Relaxed structures from a DFT study of CH2CC adsorbed on Si-terminated C49-TiSi2(021) (axes a < c < b)

They can include metastable forms and reference structures, such as a clean host or a free molecule. Learned potentials proposed many of the starting structures, and made any amorphous part.

A slab (C3H2Si60Ti30), relaxed in rev-vdW-DF2 with the first 50 atoms held:
95
Lattice="11.7086 0 0 -1.6479 11.592 0 0 0 25" pbc="T T F"
Si 1.822 2.099 6
Si 10.859 4.418 6
Si 8.188 6.736 6
Si 5.517 9.055 6
Si 2.845 11.373 6
Si 8.806 2.053 6.371
Si 6.135 4.371 6.371
Si 3.464 6.689 6.371
Si 0.793 9.008 6.371
Si 9.83 11.326 6.371
Ti 7.108 0.096 7.026
Ti 4.437 2.414 7.026
Ti 1.766 4.732 7.026
Ti -0.906 7.051 7.026
Ti 8.132 9.369 7.026
Ti 11.299 2.226 7.299
Ti 8.627 4.544 7.299
Ti 5.956 6.863 7.299
Ti 3.285 9.181 7.299
Ti 0.614 11.499 7.299
Si 9.6 0.269 7.954
Si 6.929 2.587 7.954
Si 4.258 4.906 7.954
Si 1.586 7.224 7.954
Si -1.085 9.543 7.954
Si 4.876 0.222 8.325
Si 2.205 2.541 8.325
Si -0.466 4.859 8.325
Si 8.571 7.177 8.325
Si 5.9 9.496 8.325
Si 0.732 0.844 9.162
Si 9.77 3.162 9.162
Si 7.098 5.481 9.162
Si 4.427 7.799 9.162
Si 1.756 10.117 9.162
Si 7.717 0.797 9.533
Si 5.045 3.115 9.533
Si 2.374 5.434 9.533
Si -0.297 7.752 9.533
Si 8.74 10.07 9.533
Ti 3.347 1.158 10.188
Ti 0.676 3.477 10.188
Ti 9.713 5.795 10.188
Ti 7.042 8.114 10.188
Ti 4.371 10.432 10.188
Ti 10.209 0.97 10.46
Ti 7.538 3.289 10.46
Ti 4.866 5.607 10.46
Ti 2.195 7.926 10.46
Ti -0.476 10.244 10.46
Si 5.845 1.336 11.134
Si 3.172 3.659 11.134
Si 0.501 5.977 11.139
Si 9.546 8.284 11.123
Si 6.865 10.617 11.134
Si 1.147 1.324 11.522
Si 10.172 3.628 11.501
Si 7.485 5.913 11.483
Si 4.825 8.276 11.5
Si 2.181 10.6 11.5
Si 8.722 1.906 12.334
Si 6.034 4.239 12.331
Si 3.346 6.58 12.315
Si 0.712 8.913 12.315
Si 9.743 11.245 12.353
Si 7.597 8.758 12.739
Si 3.943 1.839 12.804
Si 1.259 4.158 12.816
Si 4.953 11.099 12.804
Si 10.288 6.482 12.868
Ti 11.238 2.212 13.34
Ti 8.589 4.451 13.325
Ti 5.863 6.797 13.29
Ti 3.233 9.131 13.317
Ti 0.623 11.453 13.339
Ti 10.147 9.062 13.541
Ti 6.478 2.039 13.616
Ti 3.803 4.383 13.608
Ti 1.098 6.703 13.619
Ti 7.512 11.229 13.639
Si 8.317 6.932 14.241
Si 5.755 9.372 14.315
Si 4.804 0.137 14.355
Si 2.171 2.486 14.38
Si -0.546 4.751 14.366
Si 8.916 2.096 14.649
Si 6.248 4.476 14.647
Si 3.53 6.799 14.629
Si 0.859 9.149 14.628
Si 0.072 0.078 14.729
C 9.157 10.234 15.283
C 9.003 9.019 15.619
C 8.578 7.715 16.027
H 9.399 7.144 16.491
H 7.684 7.698 16.672

A slab (C3H2Si60Ti30), relaxed in rev-vdW-DF2 with the first 50 atoms held:
95
Lattice="11.7086 0 0 -1.6479 11.592 0 0 0 25" pbc="T T F"
Si 1.822 2.099 6
Si 10.859 4.418 6
Si 8.188 6.736 6
Si 5.517 9.055 6
Si 2.845 11.373 6
Si 8.806 2.053 6.371
Si 6.135 4.371 6.371
Si 3.464 6.689 6.371
Si 0.793 9.008 6.371
Si 9.83 11.326 6.371
Ti 7.108 0.096 7.026
Ti 4.437 2.414 7.026
Ti 1.766 4.732 7.026
Ti -0.906 7.051 7.026
Ti 8.132 9.369 7.026
Ti 11.299 2.226 7.299
Ti 8.627 4.544 7.299
Ti 5.956 6.863 7.299
Ti 3.285 9.181 7.299
Ti 0.614 11.499 7.299
Si 9.6 0.269 7.954
Si 6.929 2.587 7.954
Si 4.258 4.906 7.954
Si 1.586 7.224 7.954
Si -1.085 9.543 7.954
Si 4.876 0.222 8.325
Si 2.205 2.541 8.325
Si -0.466 4.859 8.325
Si 8.571 7.177 8.325
Si 5.9 9.496 8.325
Si 0.732 0.844 9.162
Si 9.77 3.162 9.162
Si 7.098 5.481 9.162
Si 4.427 7.799 9.162
Si 1.756 10.117 9.162
Si 7.717 0.797 9.533
Si 5.045 3.115 9.533
Si 2.374 5.434 9.533
Si -0.297 7.752 9.533
Si 8.74 10.07 9.533
Ti 3.347 1.158 10.188
Ti 0.676 3.477 10.188
Ti 9.713 5.795 10.188
Ti 7.042 8.114 10.188
Ti 4.371 10.432 10.188
Ti 10.209 0.97 10.46
Ti 7.538 3.289 10.46
Ti 4.866 5.607 10.46
Ti 2.195 7.926 10.46
Ti -0.476 10.244 10.46
Si 3.173 3.679 11.135
Si 0.499 5.976 11.131
Si 5.848 1.333 11.15
Si 9.541 8.303 11.16
Si 6.863 10.598 11.17
Si 1.124 1.321 11.504
Si 10.192 3.64 11.515
Si 7.531 5.946 11.497
Si 4.866 8.256 11.485
Si 2.116 10.584 11.457
Si 8.723 1.932 12.323
Si 6.036 4.256 12.309
Si 9.708 11.199 12.323
Si 3.39 6.612 12.36
Si 0.718 8.916 12.4
Si 3.894 1.905 12.815
Si 1.263 4.15 12.82
Si 10.299 6.473 12.82
Si 7.637 8.767 12.819
Si 4.977 11.079 12.852
Ti 3.24 9.157 13.179
Ti 11.253 2.176 13.346
Ti 8.594 4.493 13.326
Ti 5.968 6.777 13.275
Ti 0.539 11.476 13.284
Ti 6.479 2.083 13.575
Ti 3.796 4.428 13.632
Ti 1.12 6.676 13.567
Ti 10.208 9.009 13.656
Ti 7.465 11.308 13.666
Si 4.709 0.114 14.191
Si 2.109 2.467 14.376
Si -0.545 4.774 14.352
Si 8.495 7.088 14.365
Si 5.687 9.261 14.474
Si 8.889 2.145 14.634
Si 6.232 4.482 14.623
Si 9.924 11.424 14.633
Si 3.493 6.926 14.74
Si 1.142 8.982 14.829
C 3.976 8.717 15.217
C 2.88 9.589 15.474
C 3.096 11.001 15.969
H 4.051 11.126 16.497
H 2.269 11.398 16.572

A slab (C3H2Si60Ti30), relaxed in rev-vdW-DF2 with the first 50 atoms held:
95
Lattice="11.7086 0 0 -1.6479 11.592 0 0 0 25" pbc="T T F"
Si 1.822 2.099 6
Si 10.859 4.418 6
Si 8.188 6.736 6
Si 5.517 9.055 6
Si 2.845 11.373 6
Si 8.806 2.053 6.371
Si 6.135 4.371 6.371
Si 3.464 6.689 6.371
Si 0.793 9.008 6.371
Si 9.83 11.326 6.371
Ti 7.108 0.096 7.026
Ti 4.437 2.414 7.026
Ti 1.766 4.732 7.026
Ti -0.906 7.051 7.026
Ti 8.132 9.369 7.026
Ti 11.299 2.226 7.299
Ti 8.627 4.544 7.299
Ti 5.956 6.863 7.299
Ti 3.285 9.181 7.299
Ti 0.614 11.499 7.299
Si 9.6 0.269 7.954
Si 6.929 2.587 7.954
Si 4.258 4.906 7.954
Si 1.586 7.224 7.954
Si -1.085 9.543 7.954
Si 4.876 0.222 8.325
Si 2.205 2.541 8.325
Si -0.466 4.859 8.325
Si 8.571 7.177 8.325
Si 5.9 9.496 8.325
Si 0.732 0.844 9.162
Si 9.77 3.162 9.162
Si 7.098 5.481 9.162
Si 4.427 7.799 9.162
Si 1.756 10.117 9.162
Si 7.717 0.797 9.533
Si 5.045 3.115 9.533
Si 2.374 5.434 9.533
Si -0.297 7.752 9.533
Si 8.74 10.07 9.533
Ti 3.347 1.158 10.188
Ti 0.676 3.477 10.188
Ti 9.713 5.795 10.188
Ti 7.042 8.114 10.188
Ti 4.371 10.432 10.188
Ti 10.209 0.97 10.46
Ti 7.538 3.289 10.46
Ti 4.866 5.607 10.46
Ti 2.195 7.926 10.46
Ti -0.476 10.244 10.46
Si 5.841 1.353 11.136
Si 3.163 3.649 11.113
Si 6.868 10.617 11.138
Si 0.501 5.979 11.156
Si 9.547 8.285 11.152
Si 1.155 1.327 11.517
Si 10.175 3.644 11.516
Si 7.529 5.929 11.472
Si 4.785 8.254 11.455
Si 2.165 10.578 11.516
Si 8.69 1.958 12.324
Si 0.695 8.875 12.33
Si 9.747 11.214 12.317
Si 6.047 4.3 12.376
Si 3.408 6.591 12.428
Si 3.916 1.81 12.794
Si 1.237 4.14 12.801
Si 10.335 6.468 12.806
Si 7.666 8.812 12.78
Si 4.933 11.18 12.827
Ti 5.96 6.854 13.187
Ti 11.244 2.168 13.323
Ti 3.261 9.121 13.35
Ti 0.564 11.435 13.337
Ti 8.584 4.529 13.356
Ti 3.746 4.31 13.52
Ti 6.439 2.103 13.638
Ti 1.165 6.674 13.648
Ti 10.158 9.001 13.631
Ti 7.506 11.363 13.567
Si 5.735 9.355 14.204
Si 2.102 2.43 14.329
Si 4.774 0.145 14.372
Si -0.552 4.775 14.361
Si 8.378 7.027 14.441
Si 8.876 2.177 14.636
Si 0.903 9.085 14.642
Si 9.915 11.415 14.629
Si 6.11 4.647 14.768
Si 3.878 6.622 14.859
C 5.746 6.417 15.368
C 6.735 7.417 15.425
C 6.442 8.8 15.923
H 7.329 9.366 16.232
H 5.672 8.826 16.706

A slab (C3H2Si60Ti30), relaxed in rev-vdW-DF2 with the first 50 atoms held:
95
Lattice="11.7086 0 0 -1.6479 11.592 0 0 0 25" pbc="T T F"
Si 1.822 2.099 6
Si 10.859 4.418 6
Si 8.188 6.736 6
Si 5.517 9.055 6
Si 2.845 11.373 6
Si 8.806 2.053 6.371
Si 6.135 4.371 6.371
Si 3.464 6.689 6.371
Si 0.793 9.008 6.371
Si 9.83 11.326 6.371
Ti 7.108 0.096 7.026
Ti 4.437 2.414 7.026
Ti 1.766 4.732 7.026
Ti -0.906 7.051 7.026
Ti 8.132 9.369 7.026
Ti 11.299 2.226 7.299
Ti 8.627 4.544 7.299
Ti 5.956 6.863 7.299
Ti 3.285 9.181 7.299
Ti 0.614 11.499 7.299
Si 9.6 0.269 7.954
Si 6.929 2.587 7.954
Si 4.258 4.906 7.954
Si 1.586 7.224 7.954
Si -1.085 9.543 7.954
Si 4.876 0.222 8.325
Si 2.205 2.541 8.325
Si -0.466 4.859 8.325
Si 8.571 7.177 8.325
Si 5.9 9.496 8.325
Si 0.732 0.844 9.162
Si 9.77 3.162 9.162
Si 7.098 5.481 9.162
Si 4.427 7.799 9.162
Si 1.756 10.117 9.162
Si 7.717 0.797 9.533
Si 5.045 3.115 9.533
Si 2.374 5.434 9.533
Si -0.297 7.752 9.533
Si 8.74 10.07 9.533
Ti 3.347 1.158 10.188
Ti 0.676 3.477 10.188
Ti 9.713 5.795 10.188
Ti 7.042 8.114 10.188
Ti 4.371 10.432 10.188
Ti 10.209 0.97 10.46
Ti 7.538 3.289 10.46
Ti 4.866 5.607 10.46
Ti 2.195 7.926 10.46
Ti -0.476 10.244 10.46
Si 5.843 1.336 11.134
Si 3.169 3.656 11.137
Si 0.52 5.966 11.118
Si 9.524 8.3 11.097
Si 6.867 10.605 11.141
Si 1.155 1.323 11.518
Si 10.185 3.633 11.512
Si 7.486 5.936 11.497
Si 4.831 8.259 11.524
Si 2.178 10.599 11.536
Si 8.708 1.938 12.314
Si 6.029 4.266 12.333
Si 9.741 11.23 12.322
Si 3.338 6.59 12.356
Si 0.735 8.924 12.353
Si 10.3 6.438 12.649
Si 3.924 1.835 12.809
Si 1.25 4.141 12.806
Si 7.641 8.779 12.848
Si 4.946 11.102 12.813
Ti 11.249 2.163 13.34
Ti 8.588 4.482 13.334
Ti 5.926 6.824 13.387
Ti 3.236 9.117 13.383
Ti 0.57 11.46 13.378
Ti 10.194 9.006 13.515
Ti 6.456 2.058 13.604
Ti 3.777 4.383 13.62
Ti 0.986 6.697 13.64
Ti 7.495 11.327 13.602
Si -0.594 4.722 14.309
Si 8.607 6.946 14.332
Si 4.811 0.166 14.376
Si 2.127 2.465 14.368
Si 5.814 9.418 14.365
Si 8.875 2.143 14.628
Si 9.962 11.403 14.64
Si 6.202 4.461 14.653
Si 3.486 6.801 14.676
Si 0.91 9.141 14.808
C -0.35 7.735 14.958
C 9.984 7.867 15.382
C 9.538 9.034 16.024
H 8.476 9.195 16.221
H 10.239 9.594 16.654

A slab (C3H2Si60Ti30), relaxed in rev-vdW-DF2 with the first 50 atoms held:
95
Lattice="11.7086 0 0 -1.6479 11.592 0 0 0 25" pbc="T T F"
Si 1.822 2.099 6
Si 10.859 4.418 6
Si 8.188 6.736 6
Si 5.517 9.055 6
Si 2.845 11.373 6
Si 8.806 2.053 6.371
Si 6.135 4.371 6.371
Si 3.464 6.689 6.371
Si 0.793 9.008 6.371
Si 9.83 11.326 6.371
Ti 7.108 0.096 7.026
Ti 4.437 2.414 7.026
Ti 1.766 4.732 7.026
Ti -0.906 7.051 7.026
Ti 8.132 9.369 7.026
Ti 11.299 2.226 7.299
Ti 8.627 4.544 7.299
Ti 5.956 6.863 7.299
Ti 3.285 9.181 7.299
Ti 0.614 11.499 7.299
Si 9.6 0.269 7.954
Si 6.929 2.587 7.954
Si 4.258 4.906 7.954
Si 1.586 7.224 7.954
Si -1.085 9.543 7.954
Si 4.876 0.222 8.325
Si 2.205 2.541 8.325
Si -0.466 4.859 8.325
Si 8.571 7.177 8.325
Si 5.9 9.496 8.325
Si 0.732 0.844 9.162
Si 9.77 3.162 9.162
Si 7.098 5.481 9.162
Si 4.427 7.799 9.162
Si 1.756 10.117 9.162
Si 7.717 0.797 9.533
Si 5.045 3.115 9.533
Si 2.374 5.434 9.533
Si -0.297 7.752 9.533
Si 8.74 10.07 9.533
Ti 3.347 1.158 10.188
Ti 0.676 3.477 10.188
Ti 9.713 5.795 10.188
Ti 7.042 8.114 10.188
Ti 4.371 10.432 10.188
Ti 10.209 0.97 10.46
Ti 7.538 3.289 10.46
Ti 4.866 5.607 10.46
Ti 2.195 7.926 10.46
Ti -0.476 10.244 10.46
Si 5.863 1.329 11.118
Si 3.158 3.663 11.096
Si 0.501 5.969 11.141
Si 9.537 8.292 11.134
Si 6.864 10.611 11.137
Si 1.12 1.3 11.498
Si 10.174 3.622 11.524
Si 7.521 5.963 11.536
Si 4.85 8.279 11.518
Si 2.171 10.588 11.512
Si 3.374 6.594 12.322
Si 0.694 8.893 12.314
Si 9.724 11.222 12.333
Si 8.68 1.953 12.357
Si 6.078 4.287 12.352
Si 3.933 1.801 12.649
Si 1.274 4.143 12.846
Si 10.289 6.465 12.813
Si 7.619 8.791 12.81
Si 4.944 11.097 12.806
Ti 3.235 9.119 13.341
Ti 0.574 11.438 13.335
Ti 11.269 2.187 13.387
Ti 8.578 4.481 13.383
Ti 5.913 6.824 13.378
Ti 3.828 4.369 13.514
Ti 6.327 2.061 13.641
Ti 1.129 6.691 13.601
Ti 10.151 9.013 13.604
Ti 7.471 11.338 13.62
Si 4.749 0.085 14.31
Si 2.241 2.311 14.333
Si -0.551 4.782 14.365
Si 8.506 7.121 14.376
Si 5.82 9.422 14.368
Si 3.596 6.764 14.64
Si 0.861 9.099 14.628
Si 8.828 2.164 14.677
Si 9.897 11.417 14.653
Si 6.253 4.505 14.807
C 4.992 3.101 14.959
C 3.617 3.236 15.381
C 3.174 4.407 16.017
H 2.112 4.569 16.215
H 3.875 4.964 16.65
